Relaxed surfaces of TeSe4Cd5 (I-4)

Miller indices refer to the conventional cell with roughly a = 9.8 Å, c = 6.2 Å. A slab's termination, or an adsorbate's site, needn't be the most stable one. Unless it was free, the lattice is the bulk crystal's, which may come from another functional.

A (120) slab (25 Cd, 20 Se and 5 Te atoms), relaxed in r2SCAN:
50
Lattice="6.2201 0 0 0 21.9714 0 0 0 23.3419" pbc="T T F"
Te 3.09 15.371 6.943
Se 3.058 2.282 7.122
Se 3.11 6.578 7.11
Se 3.091 10.94 7.169
Se 3.069 19.747 7.155
Cd 4.182 0.037 7.728
Cd 4.339 4.414 7.837
Cd 4.297 8.756 7.842
Cd 4.384 13.088 7.802
Cd 4.415 17.637 7.815
Cd 1.621 6.61 9.284
Cd 1.766 2.294 9.418
Cd 1.694 10.985 9.401
Cd 1.659 15.355 9.366
Cd 1.77 19.675 9.447
Te 0.12 -0.001 9.467
Se 0.128 4.407 9.493
Se 0.126 8.817 9.455
Se 0.128 13.156 9.508
Se 0.14 17.554 9.538
Cd 4.853 8.872 11.65
Se 3.2 10.983 11.642
Cd 4.69 13.206 11.605
Se 3.183 15.417 11.604
Se 3.2 2.2 11.7
Cd 4.853 4.311 11.692
Te 3.178 6.591 11.671
Cd 4.769 17.577 11.671
Se 3.183 19.737 11.738
Cd 4.69 21.948 11.737
Se 0.128 0.027 13.834
Se 0.128 8.776 13.849
Se 0.14 17.6 13.804
Cd 1.694 2.198 13.941
Se 0.126 4.366 13.887
Cd 1.766 10.889 13.924
Te 0.12 13.184 13.875
Cd 1.77 15.479 13.895
Cd 1.659 19.799 13.976
Cd 1.621 6.572 14.058
Cd 4.384 0.095 15.54
Cd 4.297 4.427 15.5
Cd 4.339 8.769 15.505
Cd 4.415 17.518 15.527
Cd 4.182 13.146 15.614
Se 3.091 2.243 16.173
Se 3.11 6.605 16.232
Se 3.058 10.901 16.22
Se 3.069 15.407 16.187
Te 3.09 19.783 16.399

A (312) slab (25 Cd, 20 Se and 5 Te atoms), relaxed in r2SCAN with the first 10 atoms held:
50
Lattice="7.6123 0 0 2.5297 17.945 0 0 0 23.3913" pbc="T T F"
Cd 6.393 4.505 11.586
Se 1.284 3.622 11.693
Se 6.369 7.168 11.722
Cd 3.825 7.952 11.685
Te 3.8 10.769 11.702
Cd 8.758 11.71 11.731
Se 8.848 14.364 11.675
Cd 6.336 15.255 11.702
Se 6.313 17.92 11.717
Cd 1.308 0.963 11.805
Te 6.435 7.276 7.014
Se 3.817 10.836 7.14
Se 3.952 0.061 7.155
Se 1.412 3.689 7.158
Se 8.917 14.362 7.192
Cd 1.713 1.196 7.744
Cd 6.708 4.643 7.808
Cd 4.04 8.361 7.869
Cd 9.19 11.886 7.886
Cd 6.697 15.526 7.87
Cd 5.068 11.673 9.301
Cd 2.506 4.472 9.427
Cd 2.513 15.109 9.406
Cd 4.934 0.899 9.459
Se 5.03 3.576 9.495
Cd 7.554 8.062 9.475
Se 5.068 14.334 9.526
Te 10.127 17.927 9.521
Se 2.469 7.141 9.556
Se 7.554 10.744 9.554
Se 5.022 14.334 13.833
Te 5.043 3.568 13.874
Se 2.491 7.169 13.867
Se 7.566 10.747 13.901
Cd 2.487 15.215 13.921
Se 10.123 17.904 13.889
Cd 5.042 0.749 13.979
Cd 2.388 4.508 13.992
Cd 7.586 8.075 13.96
Cd 5.068 11.671 14.1
Cd 4.171 8.305 15.51
Cd 1.582 1.175 15.556
Cd 6.752 4.822 15.645
Cd 9.259 11.809 15.571
Cd 6.572 15.513 15.554
Se 3.824 0.055 16.213
Se 6.459 7.32 16.222
Se 1.36 3.657 16.263
Se 3.903 10.766 16.278
Te 8.977 14.434 16.384

A (130) slab (40 Cd, 32 Se and 8 Te atoms), relaxed in r2SCAN with the first 30 atoms held:
80
Lattice="12.4402 0 0 3.11 15.5361 0 0 0 26.8089" pbc="T T F"
Cd 1.462 2.772 11.32
Cd 7.682 2.772 11.32
Se 6.225 4.978 11.583
Se 12.445 4.978 11.583
Cd 1.648 7.063 11.832
Cd 7.868 7.063 11.832
Te 6.22 9.322 12.168
Te 12.44 9.322 12.168
Cd 7.868 11.581 12.503
Cd 14.089 11.581 12.503
Se 6.225 13.666 12.753
Se 12.445 13.666 12.753
Cd 4.572 0.335 13.016
Cd 10.792 0.335 13.016
Se 3.106 2.522 13.404
Se 9.326 2.522 13.404
Cd 4.665 4.661 13.721
Cd 10.885 4.661 13.721
Se 3.106 6.799 14.038
Se 9.326 6.799 14.038
Cd 4.572 8.986 14.427
Cd 10.792 8.986 14.427
Se 3.115 11.192 14.69
Se 9.335 11.192 14.69
Cd 4.758 13.277 14.94
Cd 10.979 13.277 14.94
Te 0 0 15.275
Te 6.22 0 15.275
Cd 1.648 2.259 15.61
Cd 7.868 2.259 15.61
Se 6.352 5.424 7.08
Se 6.107 9.955 7.666
Se 12.258 10.096 7.666
Cd 7.148 7.594 7.976
Se 6.067 14.199 8.319
Se 12.273 14.353 8.335
Cd 13.978 8.585 8.557
Cd 7.308 11.977 8.713
Cd 13.496 12.168 8.74
Te 9.027 3.079 8.796
Te 2.826 3.112 8.869
Cd 4.998 4.848 9.13
Cd 4.158 0.76 9.24
Cd 10.488 0.83 9.326
Se 9.324 7.466 9.625
Se 3.266 7.274 9.722
Cd 4.685 9.577 9.829
Cd 10.458 5.104 9.886
Cd 10.783 9.651 9.884
Se 3.114 11.751 10.288
Se 9.359 11.847 10.323
Cd 4.702 13.92 10.541
Cd 10.895 14.035 10.559
Se 6.178 0.588 10.919
Se 12.47 0.53 10.978
Se 6.249 4.41 15.846
Se 12.476 4.391 15.818
Cd 1.569 6.535 16.248
Cd 7.773 6.57 16.264
Se 12.484 8.746 16.473
Se 6.222 8.793 16.518
Cd 13.959 10.942 16.844
Cd 7.861 10.939 16.886
Se 6.446 13.233 17.016
Cd 13.386 15.433 17.03
Se 12.371 13.027 17.207
Cd 4.292 4.059 17.531
Cd 10.518 4.122 17.508
Cd 4.88 0.161 17.844
Se 2.942 1.913 17.877
Se 9.132 1.986 17.927
Cd 4.236 8.421 18.163
Cd 10.503 8.585 18.16
Cd 4.722 11.99 18.247
Te 2.886 6.136 18.712
Te 9.175 6.234 18.679
Cd 10.186 12.974 18.88
Se 2.946 10.532 19.101
Se 9.194 10.591 19.107
Se 9.442 15.142 19.826

A (211) slab (15 Cd, 12 Se and 3 Te atoms), relaxed in r2SCAN with the first 10 atoms held:
30
Lattice="7.6123 0 0 3.8004 10.9907 0 0 0 24.5055" pbc="T T F"
Cd 2.578 3.597 10.779
Se 5.054 2.611 10.89
Cd 8.877 10.987 11.409
Se 3.777 10.109 11.561
Cd 3.687 7.519 12.146
Te 6.342 6.592 12.306
Cd 6.367 3.829 12.853
Se 1.298 3.068 13.046
Cd 1.322 0.431 13.445
Se 7.626 10.579 13.726
Se 4.054 9.218 7.136
Se 6.532 5.734 7.75
Cd 9.439 9.473 8.116
Cd 4.336 6.88 8.329
Te 1.5 2.37 8.421
Cd 6.679 3.479 9.05
Cd 4.919 10.757 9.222
Se 7.456 9.64 9.558
Cd 7.588 6.922 9.858
Se 2.553 6.221 10.091
Se 2.478 6.892 14.389
Cd 7.674 7.992 14.504
Se 5.054 3.575 15.138
Cd 5.489 1.017 15.203
Cd 2.443 4.244 15.255
Cd 4.142 8.333 15.779
Te 0.272 0.082 16.07
Cd 6.877 4.973 16.615
Se 6.405 7.521 16.722
Se 8.901 3.773 17.436
